Relaxed crystal structures

MoO3 (Pnma), relaxed in HSE06+D3:
{"group": "Pbnm", "cell": {"a": 3.89, "b": 14.152, "c": 3.653}, "sites": [["Mo", "4c", 0.0781, 0.1019, 0.25], ["O", "4c", 0.4996, 0.4359, 0.25], ["O", "4c", 0.5184, 0.0872, 0.25], ["O", "4c", 0.0335, 0.2178, 0.25]]}

NaMo2O4F5 (C2), relaxed in HSE06+D3:
{"group": "C2", "cell": {"a": 9.391, "b": 6.037, "c": 7.137, "beta": 90.38}, "sites": [["Na", "2a", 0, 0, 0], ["Mo", "4c", 0.3611, -0.0076, 0.2036], ["F", "2a", 0, 0.6298, 0], ["F", "4c", 0.239, 0.051, -0.0072], ["F", "4c", 0.2047, 0.8781, 0.3219], ["O", "4c", 0.4069, 0.2049, 0.3373], ["O", "4c", 0.4842, 0.7906, 0.2252]]}

TiMo2O7F2 (C2/c), relaxed in HSE06+D3:
{"group": "C2/c", "cell": {"a": 8.876, "b": 5.276, "c": 13.154, "beta": 87.39}, "sites": [["Ti", "4a", 0, 0, 0], ["Mo", "8f", 0.6556, 0.0113, 0.15], ["O", "8f", 0.1282, 0.7902, 0.0818], ["O", "8f", 0.053, 0.2983, 0.0794], ["O", "8f", 0.8401, 0.9333, 0.0935], ["O", "4e", 0, 0.5644, 0.25], ["F", "8f", 0.7137, 0.7212, 0.2505]]}

CsMo2O4F5 (C2/c), relaxed in HSE06+D3:
{"group": "C2/c", "cell": {"a": 11.41, "b": 14.772, "c": 5.347, "beta": 114.89}, "sites": [["Cs", "4e", 0, 0.3303, 0.75], ["Mo", "8f", 0.1808, 0.1071, 0.4516], ["O", "8f", 0.1432, 0.1557, 0.6897], ["O", "8f", 0.1535, 0.1912, 0.225], ["F", "8f", 0.2075, 0.9831, 0.6709], ["F", "8f", 0.362, 0.1089, 0.6231], ["F", "4e", 0, 0.0532, 0.25]]}

Mo2O4(AsO4)F (P-421m), relaxed in HSE06+D3:
{"group": "P-42_1m", "cell": {"a": 8.437, "c": 3.953}, "sites": [["As", "2a", 0, 0, 0], ["Mo", "4e", 0.1772, 0.6772, 0.3062], ["F", "2c", 0, 0.5, 0.2321], ["O", "4e", 0.3147, 0.8147, 0.2657], ["O", "4e", 0.1583, 0.6583, 0.7357], ["O", "8f", 0.3313, 0.5045, 0.2266]]}

Mo2O5(SO4) (P-1), relaxed in HSE06+D3:
{"group": "P-1", "cell": {"a": 5.448, "b": 5.377, "c": 11.169, "alpha": 108.33, "beta": 97.71, "gamma": 94.74}, "sites": [["Mo", "2i", 0.7278, 0.8815, 0.1762], ["Mo", "2i", 0.2281, 0.386, 0.1632], ["S", "2i", 0.1981, 0.203, 0.4097], ["O", "2i", 0.9991, 0.1176, 0.1254], ["O", "2i", 0.5691, 0.6275, 0.2133], ["O", "2i", 0.512, 0.086, 0.1672], ["O", "2i", 0.0569, 0.6359, 0.167], ["O", "2i", 0.3054, 0.3051, -0.0016], ["O", "2i", 0.9271, 1.0753, 0.3376], ["O", "2i", 0.263, 0.4026, 0.3411], ["O", "2i", 0.1783, 0.3449, 0.537], ["O", "2i", 0.3572, 1.0045, 0.3841]]}

BiMo2O7F (P-1), relaxed in r2SCAN+rVV10:
{"group": "P-1", "cell": {"a": 7.55, "b": 4.107, "c": 10.309, "alpha": 97.35, "beta": 110.11, "gamma": 89.32}, "sites": [["Mo", "2i", 0.8703, 0.1526, 0.1796], ["Mo", "2i", 0.3747, 0.1614, 0.1923], ["Bi", "2i", 0.2365, 0.8744, 0.4972], ["O", "2i", 0.0849, 0.0683, 0.1529], ["O", "2i", 0.6218, 0.1055, 0.2271], ["O", "2i", 0.8626, 0.5699, 0.1823], ["O", "2i", 0.3492, 0.574, 0.1835], ["O", "2i", 0.2964, 0, -0.0016], ["O", "2i", 0.9723, 0.1181, 0.3759], ["O", "2i", 0.3892, 0.1324, 0.3712], ["F", "2i", 0.293, 0.3487, 0.5989]]}

Mo2O5(TeO3) (P-1), relaxed in r2SCAN+rVV10:
{"group": "P-1", "cell": {"a": 7.575, "b": 3.985, "c": 10.75, "alpha": 97.62, "beta": 109.57, "gamma": 89.58}, "sites": [["Mo", "2i", 0.8679, 0.1508, 0.1745], ["Mo", "2i", 0.3749, 0.1498, 0.1827], ["Te", "2i", 0.2302, 0.9675, 0.466], ["O", "2i", 0.0754, 0.0764, 0.1408], ["O", "2i", 0.6154, 0.1045, 0.2172], ["O", "2i", 0.8524, 0.5817, 0.177], ["O", "2i", 0.3473, 0.5773, 0.1774], ["O", "2i", 0.2994, -0.0019, -0.0005], ["O", "2i", 0.9842, 0.1301, 0.3624], ["O", "2i", 0.366, 0.1285, 0.356], ["O", "2i", 0.2944, 0.3401, 0.5858]]}

NbMo2O8F (Cc), relaxed in HSE06+D3:
{"group": "Cc", "cell": {"a": 9.226, "b": 5.246, "c": 13.37, "beta": 90.27}, "sites": [["Nb", "4a", 0.005, 0.0092, 0.005], ["Mo", "4a", 0.6814, -0.0208, 0.1608], ["Mo", "4a", 0.3236, 0.009, 0.8413], ["O", "4a", 0.1038, 0.781, 0.0747], ["O", "4a", 0.0342, 0.2969, 0.0771], ["O", "4a", 0.8163, 0.9256, 0.0699], ["O", "4a", 0.8703, 0.2294, 0.9013], ["O", "4a", 0.9402, 0.7243, 0.8971], ["O", "4a", 0.1607, 0.0819, 0.904], ["F", "4a", -0.015, 0.5617, 0.2369], ["O", "4a", 0.7076, 0.7123, 0.2366], ["O", "4a", 0.2653, 0.7111, 0.2346]]}

NbMo2O8F (P21/m), relaxed in HSE06+D3:
{"group": "P2_1/m", "cell": {"a": 3.917, "b": 11.122, "c": 7.171, "beta": 104.29}, "sites": [["Nb", "2e", 0.1576, 0.25, 0.2016], ["Mo", "4f", 0.1723, 0.5841, 0.1998], ["O", "2e", 0.0532, 0.75, 0.1117], ["O", "4f", 0.0631, 0.4206, 0.1333], ["O", "2e", 0.6019, 0.25, 0.1934], ["O", "4f", 0.5961, 0.587, 0.172], ["O", "4f", 0.2296, 0.5874, 0.4358], ["F", "2e", 0.2187, 0.25, 0.4651]]}

NbMo2O8F (P21/m), relaxed in r2SCAN+rVV10:
{"group": "P2_1/m", "cell": {"a": 3.93, "b": 11.191, "c": 7.009, "beta": 104.58}, "sites": [["Nb", "2e", 0.1594, 0.25, 0.2068], ["Mo", "4f", 0.1737, 0.584, 0.206], ["O", "2e", 0.0545, 0.75, 0.1157], ["O", "4f", 0.0648, 0.4207, 0.1378], ["O", "2e", 0.6049, 0.25, 0.195], ["O", "4f", 0.599, 0.587, 0.1752], ["O", "4f", 0.2359, 0.5874, 0.4508], ["F", "2e", 0.226, 0.25, 0.479]]}
